Relaxed structures: C2/c Nb2O5(100) on Pnma GdAlO3(001)

3 cells of Nb2O5(100) on 2 of GdAlO3(001), with [001] along [100]; the film is strained by +1.4% and −4.8% in the plane and +1.3% along its normal. The learned potential PET-MAD placed the film on the substrate, for up to three pairs of terminations. DFT then relaxed up to 6 Å on each side of the interface, with the rest of the substrate held and the rest of the film rigid, and the same atoms of each slab alone.

The interface (28 Al, 28 Gd, 36 Nb and 174 O atoms), relaxed in r2SCAN+rVV10:
266
Lattice="5.2782 0 0 0 14.8054 0 0 0 50.4" pbc="T T F"
O 1.695 0.127 6.942
O 1.694 3.576 6.941
O 1.695 7.53 6.942
O 1.694 10.979 6.941
O 5.275 5.552 7.485
O 5.275 12.955 7.485
Gd 2.411 5.554 7.742
Gd 2.411 12.957 7.742
Gd 2.723 1.854 7.776
Gd 2.723 9.257 7.776
Al 0.14 3.751 7.911
Al 0.14 7.353 7.912
Al 0.14 11.154 7.911
Al 0.14 14.756 7.912
O 5.061 1.851 7.987
O 5.061 9.254 7.987
O 3.755 3.978 8.871
O 3.757 7.125 8.873
O 3.755 11.38 8.871
O 3.757 14.527 8.873
O 1.065 3.982 9.459
O 1.066 7.119 9.458
O 1.065 11.385 9.459
O 1.066 14.522 9.458
O 2.49 1.85 9.99
O 2.49 9.253 9.99
Al 2.64 0.002 10.418
Al 2.64 3.698 10.418
Gd 4.994 5.552 10.351
Al 2.64 7.405 10.418
Al 2.64 11.101 10.418
Gd 4.994 12.954 10.351
Gd 0.226 1.85 10.486
Gd 0.226 9.253 10.486
O 2.766 5.551 10.843
O 2.766 12.954 10.843
O 4.163 0.331 11.508
O 4.163 3.369 11.508
O 4.163 7.734 11.508
O 4.163 10.772 11.508
O 1.548 0.32 11.951
O 1.548 3.381 11.951
O 1.548 7.723 11.951
O 1.548 10.784 11.951
O 0.082 5.552 12.616
O 0.082 12.955 12.616
Al 0 0 13.013
Gd 2.854 1.851 12.963
Al 0 3.701 13.013
Al 0 7.403 13.013
Gd 2.854 9.253 12.963
Al 0 11.104 13.013
Gd 2.424 5.552 13.062
Gd 2.424 12.955 13.062
O 5.196 1.851 13.41
O 5.196 9.253 13.41
O 3.769 4.001 14.131
O 3.769 7.103 14.131
O 3.769 11.404 14.131
O 3.769 14.505 14.131
O 1.13 4.001 14.502
O 1.13 7.103 14.502
O 1.13 11.404 14.502
O 1.13 14.505 14.502
O 2.557 1.851 15.223
O 2.557 9.253 15.223
Al 2.639 0 15.62
Al 2.639 3.701 15.62
Gd 5.063 5.552 15.57
Al 2.639 7.403 15.62
Al 2.639 11.104 15.62
Gd 5.063 12.955 15.57
Gd 0.215 1.851 15.67
Gd 0.215 9.253 15.67
O 2.721 5.552 16.017
O 2.721 12.955 16.017
O 4.148 0.3 16.738
O 4.148 3.401 16.738
O 4.148 7.703 16.738
O 4.148 10.804 16.738
O 1.509 0.3 17.109
O 1.509 3.401 17.109
O 1.509 7.703 17.109
O 1.509 10.804 17.109
O 0.082 5.552 17.83
O 0.082 12.955 17.83
Al 0 0 18.227
Gd 2.854 1.851 18.177
Al 0 3.701 18.227
Al 0 7.403 18.227
Gd 2.854 9.253 18.177
Al 0 11.104 18.227
Gd 2.424 5.552 18.277
Gd 2.424 12.955 18.277
O 5.196 1.851 18.624
O 5.196 9.253 18.624
O 3.726 7.118 19.255
O 3.75 14.503 19.318
O 3.782 3.973 19.354
O 3.77 11.41 19.351
O 1.137 3.973 19.738
O 1.123 7.106 19.688
O 1.127 11.415 19.733
O 1.125 14.529 19.77
O 2.558 1.845 20.485
O 2.514 9.281 20.458
Gd 5.073 5.542 20.776
Al 2.634 7.399 20.764
Al 2.627 11.134 20.845
Gd 5.065 12.971 20.807
Al 2.661 0.023 20.874
Gd 0.224 1.915 20.909
Al 2.668 3.68 20.877
Gd 0.232 9.293 20.861
O 2.739 5.542 21.155
O 2.724 12.987 21.238
O 4.214 7.661 21.673
O 4.26 0.217 21.826
O 4.119 10.861 21.915
O 4.187 3.503 21.996
O 1.506 7.594 22.269
O 1.545 3.412 22.411
O 1.517 10.959 22.424
O 1.588 0.262 22.578
O 0.2 5.6 23.149
Al 5.11 7.438 23.2
O 0.051 12.909 23.273
Al 5.186 0.071 23.355
Gd 2.452 5.585 23.396
Al 5.141 10.999 23.363
Al 0.013 3.719 23.533
Gd 2.625 9.141 23.533
Gd 2.57 12.911 23.519
O 0.17 9.208 23.601
O 5.15 1.865 23.861
Gd 2.745 2.009 23.859
O 3.615 7.25 24.109
O 3.711 14.707 24.398
O 3.784 4.213 24.57
O 3.691 10.939 24.61
O 1.203 3.633 25.125
O 1.832 13.463 25.648
O 2.188 8.936 25.845
O 2.285 1.341 26.046
O 2.231 6.155 26.064
O 4.807 8.397 26.111
O 4.499 13.018 26.193
Nb 3.661 4.958 26.441
Nb 3.515 14.646 26.411
Nb 0.663 2.478 26.568
O 4.198 3.071 26.634
Nb 3.65 10.123 26.565
O 5.118 0.736 26.713
Nb 1.011 7.638 26.731
O 5.128 5.927 26.796
O 0.152 10.741 26.831
Nb 0.875 12.49 26.947
O 2.576 11.471 27.178
O 3.223 4.596 28.323
O 3.149 14.302 28.293
O 0.948 3.101 28.35
O 3.486 9.316 28.394
O 0.971 8.168 28.501
O 0.675 13.329 28.588
O 4.113 1.667 29.736
O 1.462 10.913 29.744
O 1.407 5.938 29.845
O 4.073 6.664 29.782
O 4.088 11.557 29.792
O 1.444 1.002 29.865
Nb 2.95 0.042 30.103
Nb 0.332 2.63 30.124
Nb 2.94 4.996 30.115
Nb 2.947 9.906 30.088
Nb 0.296 7.558 30.218
Nb 0.288 12.483 30.265
O 4.741 4.208 30.934
O 2.103 3.429 30.961
O 2.11 8.382 31.002
O 4.748 9.161 30.988
O 2.113 13.303 30.993
O 4.714 14.092 30.991
O 3.044 0.978 32.097
O 0.408 1.746 32.098
O 3.044 5.913 32.097
O 0.408 6.681 32.098
O 3.044 10.848 32.097
O 0.408 11.616 32.098
Nb 4.851 0.173 32.923
Nb 2.204 2.526 32.931
Nb 4.851 5.108 32.923
Nb 2.204 7.462 32.931
Nb 4.851 10.044 32.923
Nb 2.204 12.397 32.931
O 3.67 3.523 33.3
O 1.038 4.14 33.311
O 3.67 8.459 33.3
O 1.038 9.075 33.311
O 3.67 13.394 33.3
O 1.038 14.01 33.311
O 4.427 0.845 34.664
O 1.775 1.873 34.667
O 4.427 5.781 34.664
O 1.775 6.808 34.667
O 4.427 10.716 34.664
O 1.775 11.743 34.667
O 5.152 3.516 36.017
O 2.518 4.137 36.029
O 5.152 8.451 36.017
O 2.518 9.072 36.029
O 5.152 13.386 36.017
O 2.518 14.007 36.029
Nb 3.986 0.194 36.398
Nb 1.337 2.548 36.403
Nb 3.986 5.129 36.398
Nb 1.337 7.483 36.403
Nb 3.986 10.064 36.398
Nb 1.337 12.419 36.403
O 0.505 0.98 37.231
O 3.149 1.748 37.23
O 0.505 5.915 37.231
O 3.149 6.683 37.23
O 0.505 10.85 37.231
O 3.149 11.618 37.23
O 1.466 3.446 38.342
O 4.108 4.213 38.343
O 1.466 8.381 38.342
O 4.108 9.148 38.343
O 1.466 13.316 38.342
O 4.108 14.083 38.343
Nb 0.638 0.079 39.161
Nb 3.279 2.645 39.156
Nb 0.638 5.014 39.161
Nb 3.279 7.58 39.156
Nb 0.638 9.95 39.161
Nb 3.279 12.515 39.156
O 2.125 1.021 39.543
O 4.764 1.701 39.55
O 2.125 5.956 39.543
O 4.764 6.636 39.55
O 2.125 10.892 39.543
O 4.764 11.572 39.55
O 2.803 3.259 40.902
O 0.167 4.4 40.907
O 2.803 8.194 40.902
O 0.167 9.335 40.907
O 2.803 13.13 40.902
O 0.167 14.27 40.907
Nb 0.052 0.009 42.71
Nb 2.687 2.711 42.703
Nb 0.052 4.944 42.71
Nb 2.687 7.646 42.703
Nb 0.052 9.879 42.71
Nb 2.687 12.582 42.703
O 3.736 1.146 42.803
O 1.094 1.6 42.8
O 3.736 6.081 42.803
O 1.094 6.535 42.8
O 3.736 11.016 42.803
O 1.094 11.47 42.8
O 4.153 3.633 43.512
O 1.52 4.051 43.515
O 4.153 8.568 43.512
O 1.52 8.986 43.515
O 4.153 13.503 43.512
O 1.52 13.921 43.515

The strained slab of C2/c Nb2O5(100) alone (36 Nb and 90 O atoms), relaxed in r2SCAN+rVV10:
126
Lattice="5.2782 0 0 0 14.8054 0 0 0 32" pbc="T T F"
O 2.127 13.661 7.037
O 4.704 3.985 7.105
O 4.808 8.525 7.251
O 2.061 3.675 7.381
O 2.171 8.995 7.41
O 2.255 6.355 7.515
O 4.774 13.674 7.453
O 4.366 1.506 7.663
O 5.177 11.04 7.675
Nb 0.68 2.655 8.048
Nb 3.454 4.96 8.021
Nb 0.923 12.544 8.047
Nb 3.356 14.786 8.016
Nb 0.849 7.581 8.09
Nb 3.573 9.909 8.129
O 1.721 1.137 8.249
O 2.563 11.463 8.391
O 4.902 6.191 8.496
O 0.592 3.255 9.835
O 3.261 4.379 9.838
O 3.398 14.286 9.848
O 0.916 8.203 9.896
O 3.573 9.279 9.915
O 0.749 13.087 9.862
O 1.452 1.021 11.232
O 4.102 6.613 11.232
O 1.464 10.866 11.232
O 4.085 1.677 11.264
O 1.449 5.951 11.263
O 4.094 11.549 11.254
Nb 2.944 0.059 11.605
Nb 0.306 2.63 11.615
Nb 2.946 4.991 11.601
Nb 0.315 7.572 11.599
Nb 2.951 9.915 11.616
Nb 0.31 12.497 11.613
O 2.098 3.421 12.425
O 4.741 4.205 12.424
O 2.117 8.36 12.448
O 4.761 9.136 12.448
O 2.109 13.296 12.429
O 4.749 14.075 12.428
O 3.052 0.962 13.547
O 0.416 1.729 13.548
O 3.052 5.897 13.547
O 0.416 6.664 13.548
O 3.052 10.832 13.547
O 0.416 11.599 13.548
Nb 4.859 0.157 14.373
Nb 2.212 2.51 14.381
Nb 4.859 5.092 14.373
Nb 2.212 7.445 14.381
Nb 4.859 10.027 14.373
Nb 2.212 12.38 14.381
O 3.678 3.507 14.75
O 3.678 8.442 14.75
O 3.678 13.377 14.75
O 1.046 4.123 14.76
O 1.046 9.058 14.76
O 1.046 13.993 14.76
O 4.435 0.829 16.114
O 1.783 1.856 16.117
O 4.435 5.764 16.114
O 1.783 6.791 16.117
O 4.435 10.699 16.114
O 1.783 11.726 16.117
O 5.16 3.499 17.467
O 2.526 4.12 17.479
O 5.16 8.434 17.467
O 2.526 9.056 17.479
O 5.16 13.37 17.467
O 2.526 13.991 17.479
Nb 3.994 0.177 17.848
Nb 3.994 5.112 17.848
Nb 3.994 10.047 17.848
Nb 1.345 2.532 17.853
Nb 1.345 7.467 17.853
Nb 1.345 12.402 17.853
O 0.513 0.963 18.68
O 3.157 1.731 18.679
O 0.513 5.898 18.68
O 3.157 6.666 18.679
O 0.513 10.833 18.68
O 3.157 11.602 18.679
O 1.474 3.429 19.791
O 4.115 4.196 19.793
O 1.474 8.364 19.791
O 4.115 9.132 19.793
O 1.474 13.299 19.791
O 4.115 14.067 19.793
Nb 0.645 0.062 20.611
Nb 3.287 2.628 20.605
Nb 0.645 4.998 20.611
Nb 3.287 7.564 20.605
Nb 0.645 9.933 20.611
Nb 3.287 12.499 20.605
O 2.133 1.005 20.993
O 4.772 1.685 20.999
O 2.133 5.94 20.993
O 4.772 6.62 20.999
O 2.133 10.875 20.993
O 4.772 11.555 20.999
O 2.811 3.243 22.352
O 0.174 4.383 22.357
O 2.811 8.178 22.352
O 0.174 9.318 22.357
O 2.811 13.113 22.352
O 0.174 14.253 22.357
O 1.102 1.583 24.25
Nb 2.694 2.695 24.153
Nb 0.06 4.927 24.16
O 1.102 6.519 24.25
Nb 2.694 7.63 24.153
Nb 0.06 9.863 24.16
O 1.102 11.454 24.25
Nb 2.694 12.565 24.153
Nb 0.06 14.798 24.16
O 3.744 1.129 24.253
O 3.744 6.064 24.253
O 3.744 10.999 24.253
O 4.161 3.616 24.962
O 1.528 4.035 24.965
O 4.161 8.551 24.962
O 1.528 8.97 24.965
O 4.161 13.486 24.962
O 1.528 13.905 24.965
